Relaxed surfaces of Hf2SnIn4 (P4/mbm)

Miller indices refer to the conventional cell with roughly a = 10.2 Å, c = 3.0 Å. A slab's termination, or an adsorbate's site, needn't be the most stable one. Unless it was free, the lattice is the bulk crystal's, which may come from another functional.

A (210) slab (12 Hf, 24 In and 6 Sn atoms), relaxed in PBEsol with the first 17 atoms held:
42
Lattice="3.0338 0 0 0 22.861 0 0 0 28.3483" pbc="T T F"
In 0 2.993 11.666
In 0 6.113 11.704
In 0 13.611 12.072
Sn 0 0 12.411
In 0 9.25 12.75
In 0 16.748 13.118
In 0 19.868 13.156
Hf 1.517 4.446 13.893
In 0 11.769 14.591
Hf 1.517 14.521 14.571
Sn 0 6.858 14.697
In 0 1.947 14.803
Hf 1.517 22.057 14.823
Hf 1.517 9.271 15.501
In 0 16.71 16.238
In 0 19.83 16.276
In 0 4.466 16.644
Sn 0 9.187 7.639
In 0 22.38 7.559
In 0 18.862 7.87
In 0 3.097 8.557
In 0 6.018 8.667
Hf 1.517 13.548 9.53
Sn 0 16.099 9.687
Hf 1.517 0.852 9.946
In 0 11.014 10.059
In 0 20.866 10.129
Hf 1.517 8.249 10.192
Hf 1.517 18.329 10.986
Sn 0 13.756 17.01
In 0 0.068 17.293
In 0 7.622 17.653
In 0 10.733 17.713
Hf 1.517 18.199 18.413
Hf 1.517 5.443 19.146
Hf 1.517 12.856 19.385
In 0 15.658 19.504
In 0 2.804 19.64
Sn 0 20.444 19.667
Hf 1.517 0.149 19.816
In 0 7.638 20.708
In 0 10.576 20.794

A (210) slab (12 Hf, 24 In and 6 Sn atoms), relaxed in PBEsol with the first 19 atoms held:
42
Lattice="3.0338 0 0 0 22.861 0 0 0 29.8003" pbc="T T F"
In 0 12.137 12.072
In 0 15.258 12.11
In 0 22.755 12.479
Sn 0 9.144 12.817
In 0 18.395 13.156
In 0 3.031 13.524
In 0 6.151 13.562
Hf 1.517 13.59 14.299
Hf 1.517 0.804 14.977
In 0 20.914 14.998
Sn 0 16.003 15.103
Hf 1.517 8.34 15.23
In 0 11.092 15.209
Hf 1.517 18.415 15.907
In 0 2.993 16.644
In 0 6.113 16.682
In 0 13.611 17.051
Sn 0 0 17.389
In 0 9.25 17.728
In 0 21.358 7.723
In 0 9.176 7.852
Sn 0 18.438 8.131
In 0 12.282 9.045
In 0 15.168 9.088
Hf 1.517 22.764 9.873
Sn 0 2.445 10.171
In 0 7.134 10.387
Hf 1.517 9.974 10.378
Hf 1.517 17.42 10.556
In 0 20.188 10.648
Hf 1.517 4.67 11.404
In 0 19.878 18.11
In 0 16.811 18.28
Hf 1.517 4.491 18.805
Hf 1.517 14.457 19.437
In 0 2.007 19.821
Hf 1.517 22.057 19.795
Sn 0 6.712 20.078
In 0 11.907 20.144
Hf 1.517 9.265 20.253
In 0 19.589 21.123
In 0 22.769 22.34

A (310) slab (16 Hf, 32 In and 8 Sn atoms), relaxed in PBEsol:
56
Lattice="3.0338 0 0 0 32.3304 0 0 0 27.986" pbc="T T F"
In 0 31.362 7.401
In 0 19.255 7.954
Hf 1.517 21.877 8.305
Hf 1.517 16.653 8.437
Sn 0 24.4 8.738
Sn 0 7.944 8.844
In 0 2.011 9.03
In 0 10.943 8.964
In 0 14.121 9.151
In 0 4.83 9.615
In 0 29.016 9.603
Hf 1.517 31.876 9.998
Hf 1.517 26.44 10.296
In 0 21.558 10.813
In 0 17.366 10.862
Hf 1.517 12.256 11.283
Hf 1.517 6.917 11.35
In 0 9.589 11.729
In 0 1.419 12.023
In 0 24.464 12.078
Sn 0 30.625 12.246
Sn 0 14.626 12.262
In 0 4.534 12.635
In 0 27.589 12.692
In 0 19.488 13.104
Hf 1.517 22.168 13.394
Hf 1.517 16.878 13.55
In 0 7.443 14.015
In 0 11.955 13.97
Hf 1.517 2.52 14.436
Hf 1.517 29.561 14.592
In 0 32.24 14.882
In 0 24.14 15.294
In 0 14.864 15.351
Sn 0 4.772 15.724
Sn 0 21.104 15.74
In 0 27.265 15.908
In 0 17.979 15.963
In 0 9.81 16.257
Hf 1.517 12.482 16.636
Hf 1.517 7.142 16.703
In 0 2.033 17.124
In 0 30.17 17.173
Hf 1.517 25.289 17.69
Hf 1.517 19.853 17.988
In 0 14.568 18.371
In 0 22.712 18.383
In 0 5.277 18.835
In 0 8.456 19.022
In 0 17.387 18.956
Sn 0 11.454 19.142
Sn 0 27.329 19.248
Hf 1.517 2.745 19.549
Hf 1.517 29.852 19.681
In 0 0.143 20.032
In 0 20.367 20.585

A (100) slab (16 Hf, 32 In and 8 Sn atoms), relaxed in PBEsol:
56
Lattice="3.0338 0 0 0 20.4475 0 0 0 35.4475" pbc="T T F"
Sn 0 15.146 7.361
In 0 8.144 8.045
In 0 17.974 8.227
Hf 1.517 13.569 9.383
In 0 0.643 9.462
In 0 10.932 9.504
Hf 1.517 3.269 9.555
In 0 5.807 10.121
In 0 15.968 10.513
Hf 1.517 8.424 10.782
Hf 1.517 18.665 10.784
In 0 13.188 11.979
In 0 3.081 12.071
Sn 0 0.069 12.551
Sn 0 10.215 12.57
In 0 7.135 13.177
In 0 17.452 13.257
Hf 1.517 11.987 14.439
Hf 1.517 1.755 14.494
In 0 14.638 14.71
In 0 4.411 14.772
In 0 9.513 15.568
In 0 19.742 15.575
Hf 1.517 6.887 15.882
Hf 1.517 17.099 15.89
In 0 2.101 17.103
In 0 12.298 17.08
Sn 0 5.132 17.739
Sn 0 15.316 17.708
In 0 18.347 18.344
In 0 8.149 18.368
Hf 1.517 3.349 19.558
Hf 1.517 13.56 19.565
In 0 0.705 19.873
In 0 10.935 19.88
In 0 5.81 20.738
In 0 16.037 20.676
Hf 1.517 8.461 21.009
Hf 1.517 18.693 20.954
In 0 2.996 22.19
In 0 13.313 22.271
Sn 0 10.232 22.878
Sn 0 20.379 22.897
In 0 17.367 23.377
In 0 7.26 23.469
Hf 1.517 1.782 24.664
Hf 1.517 12.024 24.665
In 0 4.48 24.934
In 0 14.641 25.326
In 0 9.515 25.944
Hf 1.517 17.179 25.893
In 0 19.804 25.985
Hf 1.517 6.878 26.064
In 0 2.474 27.22
In 0 12.303 27.402
Sn 0 5.302 28.086

A (110) slab (8 Hf, 16 In and 4 Sn atoms), relaxed in PBEsol with the first 18 atoms held:
28
Lattice="3.0338 0 0 0 14.4586 0 0 0 31.4801" pbc="T T F"
Sn 0 3.615 12.125
Hf 1.517 8.301 12.125
Sn 0 10.844 12.125
Hf 1.517 13.387 12.125
In 0 1.011 13.779
In 0 6.219 13.779
Hf 1.517 3.615 14.668
In 0 9.191 14.729
In 0 12.497 14.729
In 0 1.961 16.751
In 0 5.268 16.751
Hf 1.517 10.844 16.812
In 0 8.24 17.701
In 0 13.448 17.701
Hf 1.517 1.072 19.355
Sn 0 3.615 19.355
Hf 1.517 6.158 19.355
Sn 0 10.844 19.355
In 0 1.968 7.447
In 0 5.262 7.447
Hf 1.517 3.615 9.6
In 0 0.939 10.435
In 0 6.29 10.435
In 0 8.169 21.045
In 0 13.519 21.045
Hf 1.517 10.844 21.88
In 0 9.197 24.034
In 0 12.491 24.034

A (211) slab (20 Hf, 40 In and 10 Sn atoms), relaxed in PBEsol with the first 23 atoms held:
70
Lattice="10.6644 0 0 -1.7261 11.7627 0 0 0 27.5811" pbc="T T F"
In 6.06 4.603 11.645
In 8.72 6.236 11.624
Hf 5.92 7.661 11.678
In 2.956 7.745 12.439
Sn 7.212 10.196 12.497
In 2.53 0.885 12.556
Hf 10.231 0.968 13.317
In -0.574 4.026 13.349
In 7.431 2.394 13.37
In -0.566 10.035 13.574
Hf 0.156 7.063 13.691
Hf 4.467 3.005 13.831
Sn 2.312 5.034 13.761
In 5.189 0.032 13.949
In 5.197 6.042 14.173
In 7.857 7.674 14.152
Hf 5.057 9.099 14.206
In 2.093 9.183 14.967
Sn 6.349 11.634 15.025
In 1.667 2.323 15.084
Hf 9.368 2.407 15.845
In 6.568 3.832 15.898
In 9.227 5.465 15.877
In 2.507 9.761 7.728
In 1.024 1.317 8.231
In 7.343 11.358 8.285
Sn 4.125 2.461 8.418
In 1.01 7.193 8.44
Hf -0.391 10.058 8.402
Hf 1.739 4.241 8.723
In 5.156 8.962 8.804
Hf 6.106 0.23 8.851
In 9.51 4.88 9.009
In 6.977 3.16 9.094
Hf 6.741 6.192 9.29
Sn 8.109 8.654 9.594
In 3.778 6.319 9.777
In 1.608 11.508 9.987
In 8.27 0.945 10.84
In 0.258 2.61 10.826
Hf -1.308 11.282 10.847
In 0.285 8.63 10.999
Sn 3.172 3.571 11.159
Hf 1.01 5.654 11.202
Hf 5.303 1.59 11.355
In 4.333 10.375 11.384
Hf -0.69 8.49 16.177
In -1.439 11.481 16.18
Hf 3.607 4.419 16.33
Sn 1.44 6.496 16.353
In 4.285 1.432 16.519
In 4.374 7.446 16.705
In 7.003 9.137 16.704
Hf 4.182 10.533 16.676
Sn 7.241 1.266 17.577
In 1.295 10.313 17.569
In 0.829 3.756 17.778
Hf 8.5 3.841 18.308
In 8.276 6.907 18.416
In 5.78 5.142 18.591
Hf 9.171 9.852 18.687
In 10.051 1.154 18.837
Hf 2.857 5.863 18.784
In 3.659 2.895 19.12
Sn 0.465 7.608 19.108
Hf 5.047 0.135 19.156
In 3.589 8.787 19.282
In 6.198 10.532 19.294
In 2.085 0.376 19.689
Sn 6.722 2.388 20.178
